Relaxed surfaces of La4Co3O9 (Pnma)

Miller indices refer to the conventional cell with roughly a = 5.5 Å, b = 28.5 Å, c = 5.7 Å. A slab's termination, or an adsorbate's site, needn't be the most stable one. Unless it was free, the lattice is the bulk crystal's, which may come from another functional.

A (100) slab with O added as an adsorbate (Co24La32O73, net moment 2 μB), relaxed in r2SCAN+U with the first 36 atoms held:
129
Lattice="5.6997 0 0 0 28.3974 0 0 0 26.503" pbc="T T F"
O 3.815 2.969 6.719
O 3.814 11.225 6.719
O 4.806 17.482 6.894
O 4.797 25.1 6.89
Co 5.551 2.895 7.708
Co 5.551 11.299 7.708
O 5.044 21.297 7.827
La 3.071 4.828 7.88
La 3.068 9.367 7.88
Co 3.043 17.483 7.879
Co 3.037 25.127 7.89
O 0.337 0.895 8.009
La 2.783 1.297 7.982
La 2.787 12.9 7.981
O 0.339 13.298 8.007
La 5.564 15.627 7.996
La 5.555 26.962 7.991
O 2.264 7.098 8.141
La 0.086 19.178 8.136
La 0.088 23.416 8.134
O 5.303 5.352 8.162
Co 0.325 7.101 8.215
O 5.302 8.85 8.158
O 3.24 15.189 8.17
O 2.458 19.493 8.239
O 2.465 23.115 8.233
O 3.234 27.404 8.176
Co 3.17 21.303 8.365
O 1.53 3.282 8.808
O 1.53 10.915 8.81
O 1.37 17.122 9.061
O 1.353 25.478 9.057
O 4.363 2.888 9.341
O 4.364 11.312 9.342
O 4.184 17.582 9.535
O 4.178 25.03 9.541
Co 2.487 7.098 10.237
Co 2.792 3.101 10.534
La 5.531 4.831 10.544
O 3.159 5.295 10.498
Co 2.787 11.122 10.535
O 2.483 13.315 10.532
O 3.487 21.311 10.501
O 2.542 0.911 10.59
La 0.061 1.348 10.578
O 3.167 8.902 10.553
La 5.535 9.368 10.554
La 0.071 12.834 10.619
La 2.948 15.624 10.604
La 2.974 26.982 10.611
O 5.412 27.431 10.608
O 5.371 15.125 10.687
Co 0.052 17.325 10.697
Co 0.043 25.297 10.706
O 0.557 7.097 10.821
La 2.768 19.098 10.77
O 0.411 19.552 10.759
O 0.398 23.103 10.767
La 2.757 23.507 10.762
Co 5.372 21.323 11.12
O 1.236 10.921 11.738
O 1.278 3.287 11.781
O 1.592 17.139 11.937
O 4.181 3.161 12.015
O 1.549 25.509 12.002
O 4.113 11.254 12.067
O 4.348 25.065 12.242
O 4.463 17.485 12.268
Co 0.348 7.064 12.942
O 5.467 1.054 12.951
La 2.935 9.283 13.237
O 5.139 21.334 13.224
Co 5.648 3.063 13.271
La 2.906 4.818 13.308
O 5.378 5.27 13.345
O 5.297 8.84 13.262
Co 5.648 11.066 13.313
O 0.323 13.265 13.331
O 3.365 27.373 13.29
La 2.856 1.31 13.434
La 2.75 12.77 13.403
La 5.628 15.562 13.382
O 2.532 19.526 13.449
O 2.541 23.164 13.434
La 0.046 27.17 13.427
O 2.257 7.062 13.506
O 3.212 15.086 13.469
Co 2.912 17.285 13.468
La 0.159 19.047 13.456
La 0.143 23.613 13.487
Co 2.947 25.385 13.474
Co 3.197 21.343 13.776
O 1.448 3.131 14.44
O 1.523 10.802 14.461
O 1.327 17.106 14.645
O 4.308 2.966 14.734
O 1.468 25.473 14.656
O 1.409 0.093 14.805
O 4.33 11.249 14.956
O 4.214 25.104 15.069
O 4.163 17.5 15.193
Co 2.499 7.048 15.644
O 3.136 5.19 15.787
O 3.225 8.862 15.769
O 2.453 13.217 15.818
O 0.4 19.583 15.835
Co 5.377 21.336 15.795
O 0.413 23.085 15.843
La 5.532 4.932 15.929
La 5.6 9.199 15.87
O 3.438 21.334 15.852
La 0.137 12.765 16
O 5.357 15.102 15.976
La 2.912 15.51 16.012
O 0.613 7.058 16.143
Co 2.652 10.885 16.122
La 2.63 19.059 16.117
La 5.61 1.337 16.19
Co 2.619 3.118 16.183
La 2.654 23.639 16.15
La 2.842 27.26 16.222
Co 0.147 17.108 16.283
Co 0.125 25.497 16.285
O 5.17 27.352 16.379
O 3.272 1.233 16.481
O 0.835 3.263 17.097
O 0.895 10.903 17.1
O 1.882 17.189 17.266
O 1.842 25.407 17.318

A (100) slab with O added as an adsorbate (Co24La32O73, net moment 4 μB), relaxed in r2SCAN+U with the first 36 atoms held:
129
Lattice="5.6997 0 0 0 28.3974 0 0 0 26.503" pbc="T T F"
O 3.815 2.969 6.719
O 3.814 11.225 6.719
O 4.806 17.482 6.894
O 4.797 25.1 6.89
Co 5.551 2.895 7.708
Co 5.551 11.299 7.708
O 5.044 21.297 7.827
La 3.071 4.828 7.88
La 3.068 9.367 7.88
Co 3.043 17.483 7.879
Co 3.037 25.127 7.89
O 0.337 0.895 8.009
La 2.783 1.297 7.982
La 2.787 12.9 7.981
O 0.339 13.298 8.007
La 5.564 15.627 7.996
La 5.555 26.962 7.991
O 2.264 7.098 8.141
La 0.086 19.178 8.136
La 0.088 23.416 8.134
O 5.303 5.352 8.162
Co 0.325 7.101 8.215
O 5.302 8.85 8.158
O 3.24 15.189 8.17
O 2.458 19.493 8.239
O 2.465 23.115 8.233
O 3.234 27.404 8.176
Co 3.17 21.303 8.365
O 1.53 3.282 8.808
O 1.53 10.915 8.81
O 1.37 17.122 9.061
O 1.353 25.478 9.057
O 4.363 2.888 9.341
O 4.364 11.312 9.342
O 4.184 17.582 9.535
O 4.178 25.03 9.541
Co 2.483 7.088 10.237
Co 2.787 3.088 10.536
La 5.522 4.825 10.544
O 3.147 5.28 10.507
O 3.167 8.891 10.55
Co 2.786 11.113 10.532
O 2.483 13.307 10.534
O 3.482 21.318 10.511
O 2.536 0.913 10.574
La 0.06 1.375 10.569
La 5.534 9.359 10.556
La 0.072 12.826 10.615
La 2.946 15.62 10.604
La 2.988 26.985 10.617
O 5.411 27.459 10.635
O 5.371 15.117 10.682
Co 0.049 17.315 10.692
Co 0.06 25.288 10.714
O 0.556 7.09 10.825
La 2.764 19.1 10.766
O 0.405 19.54 10.759
O 0.427 23.084 10.788
La 2.779 23.532 10.793
Co 5.372 21.313 11.122
O 1.237 10.911 11.738
O 1.252 3.314 11.803
O 1.584 17.132 11.933
O 4.186 3.093 12.008
O 1.604 25.521 11.986
O 4.113 11.229 12.065
O 4.449 17.462 12.259
O 4.454 25.115 12.283
O 5.697 1.161 12.939
Co 0.363 7.03 12.939
Co 5.65 3.096 13.221
La 2.939 9.261 13.235
O 5.112 21.302 13.225
La 2.912 4.785 13.278
O 5.409 5.193 13.291
O 5.3 8.803 13.256
Co 5.647 11.049 13.311
O 0.315 13.243 13.332
La 0.045 27.201 13.291
La 2.743 12.746 13.394
La 5.615 15.539 13.38
La 0.146 19.018 13.438
O 3.418 27.495 13.426
La 2.765 1.349 13.453
O 2.271 7.033 13.497
O 3.2 15.062 13.458
Co 2.899 17.26 13.461
O 2.512 19.506 13.452
O 2.552 23.167 13.526
La 0.144 23.612 13.462
Co 2.935 25.409 13.545
Co 3.177 21.32 13.771
O 1.437 3.176 14.442
O 1.519 10.773 14.457
O 4.378 2.957 14.628
O 1.313 17.073 14.636
O 1.249 25.506 14.728
O 1.309 0.028 14.882
O 4.328 11.225 14.948
O 4.134 17.462 15.18
O 4.139 25.188 15.335
Co 2.516 7.02 15.633
O 3.158 5.158 15.784
O 3.229 8.838 15.764
O 2.45 13.184 15.812
O 0.35 19.496 15.839
Co 5.328 21.251 15.75
O 0.403 22.962 15.789
La 5.555 4.909 15.874
La 5.603 9.179 15.866
O 3.388 21.311 15.871
La 0.127 12.747 15.998
O 5.348 15.082 15.972
La 2.893 15.484 16.006
O 0.625 7.04 16.101
Co 2.65 10.871 16.117
La 2.603 19.021 16.11
La 2.563 23.564 16.112
La 5.579 1.364 16.161
Co 2.582 3.15 16.179
La 2.789 27.268 16.175
Co 0.124 17.1 16.271
Co 0.07 25.666 16.324
O 3.234 1.265 16.365
O 5.1 27.377 16.645
O 0.811 3.257 17.108
O 0.892 10.886 17.097
O 1.865 17.16 17.261
O 1.548 25.367 17.331

A (100) slab with O added as an adsorbate (Co24La32O73, net moment 2 μB), relaxed in r2SCAN+U with the first 36 atoms held:
129
Lattice="5.6997 0 0 0 28.3974 0 0 0 26.503" pbc="T T F"
O 3.815 2.969 6.719
O 3.814 11.225 6.719
O 4.806 17.482 6.894
O 4.797 25.1 6.89
Co 5.551 2.895 7.708
Co 5.551 11.299 7.708
O 5.044 21.297 7.827
La 3.071 4.828 7.88
La 3.068 9.367 7.88
Co 3.043 17.483 7.879
Co 3.037 25.127 7.89
O 0.337 0.895 8.009
La 2.783 1.297 7.982
La 2.787 12.9 7.981
O 0.339 13.298 8.007
La 5.564 15.627 7.996
La 5.555 26.962 7.991
O 2.264 7.098 8.141
La 0.086 19.178 8.136
La 0.088 23.416 8.134
O 5.303 5.352 8.162
Co 0.325 7.101 8.215
O 5.302 8.85 8.158
O 3.24 15.189 8.17
O 2.458 19.493 8.239
O 2.465 23.115 8.233
O 3.234 27.404 8.176
Co 3.17 21.303 8.365
O 1.53 3.282 8.808
O 1.53 10.915 8.81
O 1.37 17.122 9.061
O 1.353 25.478 9.057
O 4.363 2.888 9.341
O 4.364 11.312 9.342
O 4.184 17.582 9.535
O 4.178 25.03 9.541
Co 2.527 7.063 10.233
O 2.623 0.967 10.427
O 3.192 5.218 10.476
O 3.19 8.869 10.548
Co 2.798 11.116 10.533
O 2.489 13.306 10.528
O 3.486 21.328 10.516
La 0.087 1.319 10.555
Co 2.87 3.044 10.567
La 5.596 4.831 10.555
La 5.553 9.36 10.552
La 0.078 12.826 10.617
La 2.951 15.619 10.604
La 2.988 26.983 10.586
O 5.378 27.431 10.563
O 5.376 15.114 10.678
Co 0.053 17.313 10.69
Co 0.059 25.299 10.729
O 0.596 7.081 10.778
La 2.768 19.103 10.767
O 0.408 19.548 10.763
O 0.428 23.1 10.81
La 2.779 23.536 10.818
Co 5.376 21.323 11.135
O 1.407 3.325 11.67
O 1.253 10.909 11.732
O 1.589 17.133 11.931
O 4.19 2.945 11.993
O 1.609 25.562 12.017
O 4.13 11.229 12.059
O 4.457 17.459 12.257
O 4.444 25.148 12.298
O 0.427 0.951 12.759
Co 0.401 7.049 12.932
O 5.387 5.26 13.214
O 5.334 8.822 13.238
La 2.967 9.255 13.234
O 5.119 21.306 13.24
Co 0.042 2.961 13.286
La 3.031 4.794 13.308
Co 5.668 11.043 13.308
O 0.334 13.241 13.324
La 2.76 12.742 13.394
La 5.625 15.534 13.38
La 0.154 19.012 13.435
O 2.52 19.505 13.445
La 0.06 27.168 13.386
O 2.31 7.025 13.471
O 3.213 15.055 13.454
Co 2.908 17.256 13.459
O 2.55 23.167 13.514
La 0.139 23.62 13.493
Co 2.942 25.413 13.586
La 2.717 1.317 13.688
O 3.426 27.499 13.658
Co 3.178 21.32 13.77
O 1.605 3.278 14.48
O 1.545 10.77 14.453
O 1.325 17.066 14.635
O 4.443 2.825 14.842
O 1.267 25.493 14.802
O 4.355 11.225 14.946
O 1.145 0.048 15.099
O 4.146 17.452 15.177
O 4.172 25.142 15.352
Co 2.58 7.013 15.632
Co 5.338 21.229 15.735
La 5.659 4.861 15.846
O 3.281 5.186 15.797
O 3.268 8.841 15.753
O 2.467 13.179 15.812
O 0.362 19.477 15.839
O 0.421 22.933 15.796
La 5.642 9.158 15.859
O 3.399 21.291 15.865
La 0.15 12.733 16
O 5.36 15.071 15.971
La 2.909 15.475 16.006
O 0.684 7.028 16.072
Co 2.679 10.86 16.112
La 2.615 19.007 16.109
La 2.58 23.537 16.135
Co 2.675 3.134 16.237
Co 0.137 17.091 16.27
La 2.777 27.208 16.261
Co 0.071 25.615 16.42
O 3.193 1.174 16.535
La 5.537 1.298 16.535
O 5.045 27.24 16.914
O 0.922 10.87 17.092
O 0.891 3.251 17.165
O 1.879 17.148 17.263
O 1.574 25.294 17.396

A (100) slab with O added as an adsorbate (Co24La32O73, net moment 2 μB), relaxed in r2SCAN+U with the first 36 atoms held:
129
Lattice="5.6997 0 0 0 28.3974 0 0 0 26.503" pbc="T T F"
O 3.815 2.969 6.719
O 3.814 11.225 6.719
O 4.806 17.482 6.894
O 4.797 25.1 6.89
Co 5.551 2.895 7.708
Co 5.551 11.299 7.708
O 5.044 21.297 7.827
La 3.071 4.828 7.88
La 3.068 9.367 7.88
Co 3.043 17.483 7.879
Co 3.037 25.127 7.89
O 0.337 0.895 8.009
La 2.783 1.297 7.982
La 2.787 12.9 7.981
O 0.339 13.298 8.007
La 5.564 15.627 7.996
La 5.555 26.962 7.991
O 2.264 7.098 8.141
La 0.086 19.178 8.136
La 0.088 23.416 8.134
O 5.303 5.352 8.162
Co 0.325 7.101 8.215
O 5.302 8.85 8.158
O 3.24 15.189 8.17
O 2.458 19.493 8.239
O 2.465 23.115 8.233
O 3.234 27.404 8.176
Co 3.17 21.303 8.365
O 1.53 3.282 8.808
O 1.53 10.915 8.81
O 1.37 17.122 9.061
O 1.353 25.478 9.057
O 4.363 2.888 9.341
O 4.364 11.312 9.342
O 4.184 17.582 9.535
O 4.178 25.03 9.541
Co 2.491 7.084 10.241
O 2.545 0.912 10.518
La 0.09 1.355 10.526
Co 2.808 3.07 10.549
La 5.54 4.822 10.54
O 3.183 5.289 10.529
Co 2.783 11.115 10.534
O 2.478 13.309 10.533
O 3.469 21.323 10.504
O 3.164 8.893 10.552
La 5.531 9.356 10.556
La 0.069 12.825 10.616
La 2.941 15.622 10.602
La 2.984 26.992 10.611
O 5.401 27.445 10.6
O 5.366 15.117 10.692
Co 0.046 17.32 10.695
Co 0.057 25.296 10.71
O 0.561 7.086 10.827
La 2.758 19.101 10.767
O 0.402 19.541 10.757
O 0.42 23.085 10.794
La 2.774 23.54 10.789
Co 5.357 21.311 11.113
O 1.228 10.912 11.737
O 1.298 3.369 11.788
O 1.581 17.129 11.931
O 4.183 3.02 12.049
O 1.589 25.526 11.999
O 4.101 11.235 12.07
O 4.442 17.466 12.265
O 4.44 25.132 12.29
O 0.232 1.06 12.835
Co 0.326 7.035 12.944
La 2.922 9.257 13.233
O 5.085 21.301 13.214
Co 5.639 3.016 13.275
La 2.903 4.799 13.278
O 5.308 5.249 13.334
O 5.284 8.818 13.259
Co 5.637 11.05 13.313
O 0.308 13.245 13.333
La 0.028 27.171 13.305
La 2.735 12.749 13.402
La 5.607 15.539 13.368
La 0.131 19.03 13.442
La 0.131 23.597 13.433
O 3.368 27.526 13.419
La 2.662 1.316 13.516
O 2.233 7.029 13.509
O 3.192 15.067 13.472
Co 2.885 17.274 13.469
O 2.494 19.516 13.452
O 2.541 23.179 13.532
Co 2.918 25.436 13.557
Co 3.157 21.331 13.792
O 1.397 3.2 14.487
O 1.512 10.774 14.457
O 1.284 17.099 14.632
O 1.185 25.432 14.74
O 4.306 2.838 14.771
O 1.167 0.006 15.014
O 4.317 11.226 14.957
O 4.1 17.478 15.197
O 4.064 25.289 15.354
Co 2.484 7.01 15.64
O 3.128 5.149 15.794
O 3.212 8.826 15.76
O 2.43 13.194 15.818
O 0.322 19.517 15.847
Co 5.28 21.265 15.784
O 0.342 22.981 15.794
La 5.513 4.898 15.899
La 5.586 9.17 15.863
O 3.341 21.334 15.886
La 0.119 12.749 16.004
O 5.334 15.091 15.993
La 2.885 15.488 16.017
O 0.598 7.025 16.131
Co 2.636 10.856 16.119
La 2.571 19.028 16.126
La 2.487 23.611 16.115
Co 2.566 3.117 16.215
Co 0.101 17.124 16.256
Co 5.687 25.68 16.276
La 2.725 27.264 16.31
La 5.502 1.303 16.417
O 3.158 1.224 16.569
O 5.039 27.284 16.933
O 0.781 3.242 17.147
O 0.873 10.879 17.094
O 1.837 17.16 17.266
O 1.492 25.467 17.322

A (100) slab with O added as an adsorbate (Co24La32O73), relaxed in r2SCAN+U with the first 36 atoms held:
129
Lattice="5.6997 0 0 0 28.3974 0 0 0 26.503" pbc="T T F"
O 3.815 2.969 6.719
O 3.814 11.225 6.719
O 4.806 17.482 6.894
O 4.797 25.1 6.89
Co 5.551 2.895 7.708
Co 5.551 11.299 7.708
O 5.044 21.297 7.827
La 3.071 4.828 7.88
La 3.068 9.367 7.88
Co 3.043 17.483 7.879
Co 3.037 25.127 7.89
O 0.337 0.895 8.009
La 2.783 1.297 7.982
La 2.787 12.9 7.981
O 0.339 13.298 8.007
La 5.564 15.627 7.996
La 5.555 26.962 7.991
O 2.264 7.098 8.141
La 0.086 19.178 8.136
La 0.088 23.416 8.134
O 5.303 5.352 8.162
Co 0.325 7.101 8.215
O 5.302 8.85 8.158
O 3.24 15.189 8.17
O 2.458 19.493 8.239
O 2.465 23.115 8.233
O 3.234 27.404 8.176
Co 3.17 21.303 8.365
O 1.53 3.282 8.808
O 1.53 10.915 8.81
O 1.37 17.122 9.061
O 1.353 25.478 9.057
O 4.363 2.888 9.341
O 4.364 11.312 9.342
O 4.184 17.582 9.535
O 4.178 25.03 9.541
Co 2.492 7.087 10.239
O 2.549 0.907 10.527
La 0.088 1.355 10.527
Co 2.806 3.076 10.548
La 5.539 4.826 10.538
O 3.179 5.289 10.523
Co 2.784 11.114 10.533
O 2.48 13.308 10.531
O 3.476 21.325 10.514
O 3.166 8.894 10.55
La 5.532 9.36 10.555
La 0.068 12.827 10.617
La 2.944 15.62 10.604
La 2.981 26.984 10.602
O 5.392 27.447 10.601
O 5.368 15.117 10.682
Co 0.047 17.314 10.692
Co 0.053 25.298 10.72
O 0.563 7.09 10.819
La 2.762 19.102 10.766
O 0.402 19.546 10.761
O 0.419 23.094 10.799
La 2.771 23.537 10.8
Co 5.366 21.319 11.126
O 1.233 10.911 11.739
O 1.293 3.37 11.784
O 1.581 17.134 11.931
O 4.183 3.041 12.044
O 1.59 25.54 12.008
O 4.106 11.236 12.065
O 4.445 17.463 12.259
O 4.433 25.141 12.292
O 0.198 1.069 12.834
Co 0.329 7.043 12.936
La 2.925 9.26 13.236
O 5.102 21.306 13.232
Co 5.641 3.026 13.265
La 2.906 4.807 13.278
O 5.311 5.26 13.328
O 5.284 8.82 13.256
Co 5.638 11.047 13.312
O 0.31 13.244 13.332
La 0.025 27.18 13.333
La 2.737 12.746 13.397
La 5.609 15.539 13.38
La 0.141 19.019 13.436
O 2.505 19.509 13.449
La 2.676 1.323 13.523
O 2.233 7.036 13.511
O 3.196 15.06 13.458
Co 2.894 17.261 13.462
O 2.534 23.17 13.522
La 0.126 23.618 13.473
O 3.389 27.518 13.535
Co 2.917 25.414 13.567
Co 3.165 21.324 13.77
O 1.4 3.21 14.477
O 1.51 10.773 14.458
O 1.306 17.072 14.636
O 4.304 2.857 14.757
O 1.229 25.508 14.764
O 1.189 0.054 14.994
O 4.317 11.223 14.953
O 4.126 17.46 15.182
O 4.127 25.173 15.338
Co 2.488 7.016 15.645
Co 5.315 21.245 15.743
O 3.134 5.155 15.792
O 3.214 8.832 15.765
O 2.438 13.186 15.815
O 0.344 19.495 15.837
O 0.389 22.956 15.79
La 5.518 4.911 15.898
La 5.59 9.173 15.867
O 3.376 21.308 15.868
La 0.12 12.743 15.999
O 5.341 15.08 15.976
La 2.887 15.481 16.009
O 0.603 7.031 16.143
Co 2.638 10.861 16.118
La 2.595 19.018 16.109
La 2.55 23.556 16.122
Co 2.567 3.126 16.208
La 2.74 27.249 16.224
Co 0.118 17.096 16.271
La 5.5 1.325 16.381
Co 0.04 25.642 16.372
O 3.155 1.214 16.525
O 5.039 27.308 16.786
O 0.788 3.259 17.142
O 0.879 10.878 17.097
O 1.859 17.158 17.263
O 1.533 25.338 17.362

A (100) slab with O2H added as an adsorbate (Co24HLa32O74, net moment 1 μB), relaxed in r2SCAN+U with the first 36 atoms held:
131
Lattice="5.6997 0 0 0 28.3974 0 0 0 26.503" pbc="T T F"
O 3.815 2.969 6.719
O 3.814 11.225 6.719
O 4.806 17.482 6.894
O 4.797 25.1 6.89
Co 5.551 2.895 7.708
Co 5.551 11.299 7.708
O 5.044 21.297 7.827
La 3.071 4.828 7.88
La 3.068 9.367 7.88
Co 3.043 17.483 7.879
Co 3.037 25.127 7.89
O 0.337 0.895 8.009
La 2.783 1.297 7.982
La 2.787 12.9 7.981
O 0.339 13.298 8.007
La 5.564 15.627 7.996
La 5.555 26.962 7.991
O 2.264 7.098 8.141
La 0.086 19.178 8.136
La 0.088 23.416 8.134
O 5.303 5.352 8.162
Co 0.325 7.101 8.215
O 5.302 8.85 8.158
O 3.24 15.189 8.17
O 2.458 19.493 8.239
O 2.465 23.115 8.233
O 3.234 27.404 8.176
Co 3.17 21.303 8.365
O 1.53 3.282 8.808
O 1.53 10.915 8.81
O 1.37 17.122 9.061
O 1.353 25.478 9.057
O 4.363 2.888 9.341
O 4.364 11.312 9.342
O 4.184 17.582 9.535
O 4.178 25.03 9.541
Co 2.493 7.098 10.241
O 2.483 0.888 10.536
Co 2.798 3.079 10.537
La 5.548 4.811 10.545
O 3.184 5.294 10.543
O 3.164 8.909 10.54
La 5.533 9.372 10.546
Co 2.783 11.131 10.525
O 2.481 13.319 10.523
O 3.483 21.297 10.502
La 0.072 1.364 10.626
La 0.066 12.839 10.615
La 2.944 15.624 10.599
La 2.946 26.971 10.604
O 5.365 15.126 10.676
Co 0.048 17.316 10.694
Co 0.05 25.276 10.694
O 5.37 27.482 10.688
O 0.548 7.087 10.77
La 2.765 19.087 10.77
O 0.41 19.528 10.757
O 0.413 23.063 10.752
La 2.769 23.502 10.776
Co 5.372 21.295 11.106
O 1.24 10.925 11.737
O 1.295 3.278 11.801
O 1.576 17.121 11.946
O 1.584 25.466 11.939
O 4.156 2.934 12.038
O 4.111 11.28 12.048
O 4.448 17.472 12.26
O 4.46 25.114 12.262
Co 0.314 7.087 12.898
La 2.946 4.9 13.238
O 5.274 8.862 13.236
La 2.916 9.325 13.215
O 5.133 21.294 13.218
O 0.307 0.944 13.314
Co 5.662 3.135 13.327
O 5.328 5.294 13.268
Co 5.636 11.086 13.299
O 0.322 13.279 13.311
La 2.758 1.409 13.374
O 2.219 7.117 13.425
La 2.742 12.779 13.397
La 5.622 15.561 13.383
O 2.522 19.49 13.449
O 2.529 23.101 13.447
La 5.631 27.037 13.372
O 3.22 27.504 13.44
O 3.209 15.08 13.478
Co 2.906 17.268 13.471
La 0.156 19.017 13.455
La 0.161 23.569 13.454
Co 2.913 25.323 13.466
Co 3.199 21.293 13.765
O 1.492 10.828 14.463
O 1.552 3.316 14.578
O 1.329 17.084 14.66
O 1.335 25.508 14.652
O 4.274 2.907 14.881
O 4.312 11.284 14.929
O 4.161 17.483 15.191
O 4.167 25.109 15.192
O 3.241 5.358 15.625
Co 2.488 7.129 15.576
O 2.415 0.925 15.768
O 3.208 8.928 15.75
O 2.447 13.207 15.833
O 0.391 19.544 15.843
Co 5.37 21.293 15.789
O 0.396 23.041 15.837
La 5.579 9.228 15.856
O 3.432 21.294 15.858
La 0.121 1.399 15.989
La 5.546 4.982 15.958
La 0.12 12.772 16.002
O 5.351 15.101 15.994
La 2.904 15.496 16.023
La 2.909 27.088 16.024
O 5.37 27.505 15.954
Co 2.738 3.228 16.108
O 0.616 7.093 16.121
Co 2.634 10.924 16.117
La 2.624 19.025 16.125
La 2.627 23.56 16.122
Co 0.14 17.097 16.293
Co 0.147 25.494 16.281
O 1.141 3.309 17.124
O 0.865 10.916 17.101
O 1.877 17.17 17.283
O 1.871 25.413 17.278
O 3.976 3.565 17.567
O 4.671 2.446 18.183
H 5.594 2.832 18.2

A (100) slab with O2H added as an adsorbate (Co24HLa32O74, net moment 1 μB), relaxed in r2SCAN+U with the first 36 atoms held:
131
Lattice="5.6997 0 0 0 28.3974 0 0 0 26.503" pbc="T T F"
O 3.815 2.969 6.719
O 3.814 11.225 6.719
O 4.806 17.482 6.894
O 4.797 25.1 6.89
Co 5.551 2.895 7.708
Co 5.551 11.299 7.708
O 5.044 21.297 7.827
La 3.071 4.828 7.88
La 3.068 9.367 7.88
Co 3.043 17.483 7.879
Co 3.037 25.127 7.89
O 0.337 0.895 8.009
La 2.783 1.297 7.982
La 2.787 12.9 7.981
O 0.339 13.298 8.007
La 5.564 15.627 7.996
La 5.555 26.962 7.991
O 2.264 7.098 8.141
La 0.086 19.178 8.136
La 0.088 23.416 8.134
O 5.303 5.352 8.162
Co 0.325 7.101 8.215
O 5.302 8.85 8.158
O 3.24 15.189 8.17
O 2.458 19.493 8.239
O 2.465 23.115 8.233
O 3.234 27.404 8.176
Co 3.17 21.303 8.365
O 1.53 3.282 8.808
O 1.53 10.915 8.81
O 1.37 17.122 9.061
O 1.353 25.478 9.057
O 4.363 2.888 9.341
O 4.364 11.312 9.342
O 4.184 17.582 9.535
O 4.178 25.03 9.541
Co 2.498 7.094 10.233
O 2.48 0.886 10.527
Co 2.79 3.081 10.523
O 3.18 5.295 10.541
La 5.54 9.37 10.546
Co 2.789 11.124 10.533
O 2.484 13.315 10.529
O 3.481 21.305 10.505
La 0.064 1.362 10.619
La 5.539 4.813 10.55
O 3.172 8.9 10.552
La 0.072 12.834 10.619
La 2.947 15.623 10.602
La 2.938 26.976 10.597
O 5.369 15.121 10.684
Co 0.05 17.319 10.696
Co 0.044 25.288 10.702
O 5.359 27.479 10.68
O 0.563 7.092 10.786
La 2.765 19.093 10.77
O 0.409 19.534 10.761
O 0.411 23.072 10.763
La 2.766 23.512 10.783
Co 5.369 21.303 11.114
O 1.242 10.919 11.738
O 1.286 3.286 11.783
O 1.584 17.126 11.942
O 1.578 25.477 11.947
O 4.149 2.934 12.005
O 4.117 11.261 12.061
O 4.455 17.471 12.265
O 4.449 25.136 12.275
Co 0.335 7.077 12.9
O 5.296 8.85 13.25
La 2.938 9.287 13.229
O 5.129 21.308 13.224
O 0.315 0.942 13.277
Co 5.648 3.122 13.296
La 2.944 4.856 13.251
O 5.293 5.317 13.265
Co 5.651 11.066 13.309
O 0.328 13.262 13.327
La 2.724 1.434 13.367
La 2.752 12.765 13.402
La 5.626 15.554 13.383
La 5.614 27.066 13.386
O 2.226 7.074 13.51
O 3.212 15.075 13.475
Co 2.908 17.27 13.471
La 0.155 19.027 13.456
O 2.526 19.501 13.457
O 2.529 23.125 13.465
La 0.157 23.589 13.461
Co 2.902 25.353 13.48
O 3.193 27.534 13.481
Co 3.194 21.312 13.779
O 1.524 10.796 14.46
O 1.455 3.357 14.573
O 1.326 17.086 14.653
O 1.318 25.535 14.663
O 4.216 2.903 14.77
O 4.335 11.252 14.949
O 4.16 17.481 15.195
O 4.152 25.167 15.225
Co 2.534 7.06 15.63
O 3.255 5.242 15.732
O 2.43 1.032 15.833
O 3.245 8.873 15.763
O 2.456 13.201 15.826
O 0.388 19.556 15.839
Co 5.362 21.306 15.788
O 0.395 23.052 15.835
La 5.617 9.192 15.862
O 3.423 21.318 15.869
La 0.071 1.492 16.045
La 5.627 4.947 15.952
La 0.136 12.757 16.005
O 5.357 15.09 15.988
La 2.909 15.495 16.017
La 2.886 27.151 16.03
O 5.365 27.585 15.956
Co 2.659 10.888 16.119
La 2.622 19.036 16.121
La 2.613 23.599 16.132
Co 2.756 3.218 16.169
O 0.657 7.054 16.197
Co 0.142 17.094 16.289
Co 0.133 25.563 16.292
O 0.894 10.891 17.096
O 1.274 3.32 17.194
O 1.879 17.174 17.275
O 1.854 25.471 17.281
O 4.29 3.337 17.465
O 4.784 2.28 18.345
H 5.634 2.702 18.594
